Relaxed point defects in CdHgTeS (Pna21)

Each is one defect in a periodic cell, named by the atoms that it adds and removes. Nearby atoms may have rearranged, and its site needn't be the most stable one. Unless it was free, the lattice is the bulk crystal's, which may come from another functional.

One Cd vacancy (Cd15Hg16S16Te16), relaxed in r2SCAN+rVV10:
63
Lattice="-7.5859 -8.7111 7.1764 0 -17.4222 14.3528 0 0 14.3528" pbc="T T T"
Cd -0.785 -1.187 2.77
S -0.564 -5.285 6.345
Cd -3.024 -5.646 6.94
Te -0.152 -0.395 6.975
S -3.237 -9.83 9.814
Te -3.213 -5.53 9.783
Cd -0.8 -9.964 10.538
Cd -4.628 -11.821 10.598
Cd -0.822 -1.357 10.809
Hg -0.643 -5.463 10.86
Hg -4.18 -7.838 11.157
S -0.474 -14.157 13.441
Te -4.494 -12.055 13.414
Te -0.63 -9.788 13.375
S -4.357 -16.274 13.474
S -0.56 -5.521 13.453
S -4.462 -7.612 13.596
Te -0.696 -1.02 13.582
Cd -6.774 -16.022 14.227
Cd -2.913 -14.287 14.174
Cd -2.969 -5.703 14.215
Hg -3.278 -9.695 14.346
Hg -7.099 -11.836 14.589
Te -6.866 -16.402 17.025
Te -3.088 -14.135 16.992
S -3.221 -9.937 16.971
Te -3.205 -5.446 17.043
S -3.268 -18.525 17.056
S -7.045 -12.046 17.166
Hg -4.508 -7.857 17.635
Cd -4.61 -11.893 17.815
Cd -0.822 -9.966 17.808
Cd -4.608 -20.538 17.854
Hg -0.599 -5.433 18.132
Hg -4.274 -16.373 18.164
Hg -0.581 -14.053 18.268
S -4.419 -7.578 20.383
Te -4.426 -12 20.634
Te -0.664 -9.639 20.621
Te -4.316 -20.609 20.666
S -4.267 -16.362 20.704
S -0.503 -14.31 20.74
Cd -6.718 -16.222 21.346
Cd -2.915 -14.287 21.343
Cd -6.695 -24.886 21.468
Hg -7.044 -12.14 21.603
Hg -3.336 -9.57 21.578
Hg -6.966 -20.715 21.706
Hg -2.88 -18.415 21.711
Te -6.934 -16.384 24.182
Te -3.216 -14.186 24.189
S -7.063 -12.027 24.23
Te -6.832 -25.037 24.284
S -7.044 -20.71 24.26
S -3.22 -18.629 24.302
Cd -4.612 -20.633 24.993
Hg -4.345 -16.567 25.277
Hg -0.786 -13.657 25.341
Te -4.489 -20.815 27.808
Hg -7.227 -20.805 28.642
Hg -3.457 -18.462 28.797
Te -7.223 -25.286 30.97
S -6.983 -20.672 31.316
